Relaxed point defects in HfTa5C6 (C2/m)

Each is one defect in a periodic cell, named by the atoms that it adds and removes. Nearby atoms may have rearranged, and its site needn't be the most stable one. Unless it was free, the lattice is the bulk crystal's, which may come from another functional.

Ag in place of one Hf atom (AgC36Hf5Ta30), relaxed in r2SCAN:
72
Lattice="3.6699 0 -10.3605 10.0776 -4.76 -5.1735 -20.1552 0 10.347" pbc="T T T"
C 11.841 -4.758 -14.174
Ta 10.035 -4.758 -12.899
C 8.251 -4.758 -11.642
Hf 6.418 -4.758 -10.359
Ta 3.673 -3.155 -10.359
C 4.572 -4.758 -9.058
C 10.062 -4.758 -9.049
C 1.861 -3.153 -9.046
C 7.337 -3.161 -9.041
C 4.628 -1.665 -8.995
Ta 0.027 -3.169 -7.774
Ta 2.779 -1.564 -7.797
Ta 2.775 -4.758 -7.747
Ta 8.279 -4.758 -7.735
Ta 5.543 -3.225 -7.729
C 0.945 -4.758 -6.483
C -1.835 -3.152 -6.505
C 3.668 -3.155 -6.487
C 0.917 -1.598 -6.492
C 6.456 -4.758 -6.444
Ag -6.404 -4.758 -5.186
Hf -0.911 -4.758 -5.204
Hf 4.587 -4.758 -5.154
Ta -3.694 -3.205 -5.181
Ta 1.838 -3.162 -5.179
Ta 7.37 -3.205 -5.177
Ta -6.404 -1.601 -5.186
Ta -0.924 -1.597 -5.168
Ta 4.601 -1.598 -5.191
C -2.78 -4.758 -3.914
C 2.732 -4.758 -3.875
C 0.009 -3.155 -3.871
C 5.512 -3.152 -3.853
C -8.217 -1.603 -3.873
C -2.74 -1.596 -3.867
C 2.76 -1.598 -3.866
C -5.449 -3.091 -3.821
Ta -4.603 -4.759 -2.624
Ta 0.902 -4.758 -2.611
Ta -7.298 -3.192 -2.623
Ta -1.866 -3.225 -2.629
Ta 3.65 -3.169 -2.584
Ta -10.051 -1.587 -2.6
Ta 0.898 -1.563 -2.561
Ta -4.535 -1.531 -2.555
C -0.951 -1.665 -1.364
C -6.385 -4.758 -1.309
C -0.895 -4.758 -1.3
C -9.161 -3.158 -1.319
C -3.66 -3.16 -1.317
C 1.816 -3.153 -1.312
C -11.912 -1.605 -1.331
C -6.409 -1.601 -1.314
Hf -8.239 -4.758 -0.006
Hf -2.741 -4.758 0.001
Ta -11.002 -3.159 0.006
Ta -5.476 -3.159 -0.017
Ta -13.771 -1.551 -0.008
Ta -8.239 -1.594 -0.005
Ta -2.707 -1.551 -0.003
C -4.575 -4.758 1.284
C -7.318 -3.158 1.308
C -10.069 -1.601 1.303
C -4.566 -1.604 1.32
Ta -6.358 -4.758 2.54
Ta -11.943 -1.531 2.544
Ta -9.18 -3.192 2.612
Ta -6.427 -1.587 2.59
C -8.164 -4.758 3.816
C -11.029 -3.091 3.81
C -13.738 -1.596 3.857
C -8.262 -1.603 3.862

Ag in place of one Ta atom (AgC36Hf6Ta29), relaxed in r2SCAN:
72
Lattice="3.6699 0 -10.3605 10.0776 -4.76 -5.1735 -20.1552 0 10.347" pbc="T T T"
C 11.911 -4.758 -14.232
Ta 10.102 -4.742 -12.945
C 8.265 -4.752 -11.662
Ta 3.673 -3.178 -10.36
Ta 9.148 -3.183 -10.334
C 10.06 -4.756 -9.059
C 4.598 -4.664 -8.983
C 1.863 -3.152 -9.044
C 7.331 -3.156 -9.048
C 4.597 -1.6 -9.037
Ta 0.026 -3.187 -7.777
Ta 5.547 -3.136 -7.728
Ta 2.776 -1.58 -7.744
C 0.94 -4.758 -6.474
C -1.835 -3.158 -6.508
C 3.67 -3.152 -6.484
C 0.919 -1.599 -6.497
Hf -6.404 -4.739 -5.186
Hf -0.921 -4.746 -5.172
Hf 4.598 -4.746 -5.186
Ta 1.838 -3.175 -5.179
Ta -3.681 -3.145 -5.171
Ag -6.403 -1.61 -5.186
Ta -0.916 -1.584 -5.211
Hf -3.7 -0.024 -5.194
C 2.737 -4.758 -3.884
C 0.007 -3.152 -3.874
C -2.764 -1.597 -3.903
C 2.757 -1.598 -3.861
C -5.432 -3.24 -3.79
C 5.512 -3.158 -3.85
C -8.32 -1.611 -3.777
Ta -7.305 -3.164 -2.623
Ta 3.651 -3.187 -2.581
Ta -1.87 -3.136 -2.63
Ta -4.607 -1.574 -2.617
Ta 0.901 -1.58 -2.615
Ta -1.865 -0.058 -2.641
Ta -7.311 -0.015 -2.61
Ta -10.134 -1.579 -2.548
C -0.921 -4.665 -1.374
C -6.383 -4.756 -1.299
C -9.167 -3.155 -1.311
C -3.655 -3.156 -1.31
C 1.814 -3.152 -1.314
C -11.935 -1.598 -1.306
C -6.416 -1.601 -1.318
C -0.92 -1.6 -1.321
C -3.634 -0.002 -1.301
Hf -8.239 -4.752 -0.006
Ta -5.471 -3.183 -0.024
Ta -13.733 -1.581 -0.016
Ta -8.239 -1.589 -0.005
Ta -2.745 -1.581 0.005
C -4.588 -4.752 1.304
C -7.311 -3.155 1.3
C -10.063 -1.601 1.307
C -4.543 -1.598 1.295
C -12.844 -0.002 1.29
Ta -6.344 -1.579 2.536
Ta -6.426 -4.742 2.587
Ta -9.174 -3.165 2.612
Ta -11.871 -1.574 2.606
Ta -14.613 -0.058 2.631
Ta -9.167 -0.015 2.598
C -11.047 -3.24 3.78
C -8.158 -1.611 3.766
C -8.234 -4.758 3.874
C -13.714 -1.597 3.892
Ta -12.797 -3.145 5.16
Ta -15.563 -1.585 5.2
Hf -12.779 -0.024 5.183

Ag in place of one C atom (AgC35Hf6Ta30), relaxed in r2SCAN:
72
Lattice="3.6699 0 -10.3605 10.0776 -4.76 -5.1735 -20.1552 0 10.347" pbc="T T T"
C 8.274 -4.758 -11.654
Hf 6.426 -4.745 -10.379
Ta 9.163 -3.176 -10.361
C 4.576 -4.759 -9.064
C 1.822 -3.111 -9.096
C 4.605 -1.596 -9.054
C 1.794 -0.048 -9.114
C 7.339 -3.149 -9.045
Ta 2.659 -4.548 -7.899
Ta 8.256 -4.741 -7.773
Ta 5.483 -3.191 -7.772
Ta 2.8 -1.577 -7.771
Ta -0.002 -3.165 -7.738
Ta -0.005 -0.022 -7.737
C 0.946 -4.757 -6.462
C 6.436 -4.757 -6.489
C -1.83 -3.153 -6.493
C 3.664 -3.157 -6.49
C 0.919 -1.602 -6.484
Hf -0.922 -4.745 -5.182
Ta -3.656 -3.174 -5.209
Ta 1.852 -3.178 -5.186
Ta -0.922 -1.579 -5.154
Ta 4.555 -1.589 -5.171
Hf 4.673 -4.61 -5.054
Ta -6.415 -1.585 -5.138
C -2.766 -4.759 -3.885
C 2.734 -4.752 -3.868
C -5.478 -3.158 -3.878
C 0.022 -3.149 -3.863
C -8.223 -1.599 -3.874
C -2.67 -1.594 -3.92
C 2.753 -1.599 -3.859
C -0.002 0 -3.88
C 5.529 -3.124 -3.826
Ta -7.444 -3.376 -2.751
Ta -4.353 -1.57 -2.748
Ta -4.591 -4.745 -2.594
Ta 0.916 -4.75 -2.572
Ta -1.828 -3.185 -2.595
Ta 3.644 -3.179 -2.562
Ta -10.039 -1.57 -2.606
Ta 0.94 -1.573 -2.612
C -0.892 -4.757 -1.3
C -6.389 -4.745 -1.302
C -9.161 -3.159 -1.31
C -3.666 -3.16 -1.323
C 1.825 -3.145 -1.31
C -11.918 -1.604 -1.311
Ag -6.432 -1.626 -1.328
C -0.913 -1.602 -1.332
Hf -8.222 -4.742 -0.009
Ta 0.019 -3.171 -0.031
Ta -13.743 -1.584 0.028
Ta -2.76 -1.593 0.019
Hf 0.017 -0.007 -0.03
Ta -5.38 -3.349 0.16
Ta -8.436 -1.577 0.191
C -7.314 -3.157 1.324
C -10.132 -1.591 1.349
C -4.577 -1.601 1.317
Ta -9.168 -3.186 2.601
Ta -11.882 -1.578 2.568
Ta -6.397 -1.578 2.566
C -13.752 -1.603 3.845
C -10.997 -3.153 3.86
C -8.252 -1.601 3.862
Ta -12.812 -3.159 5.113
Hf -12.812 -0.018 5.139
C -14.638 -0.051 6.517
Ta -16.502 -0.005 7.782
C -18.297 -0.007 9.052
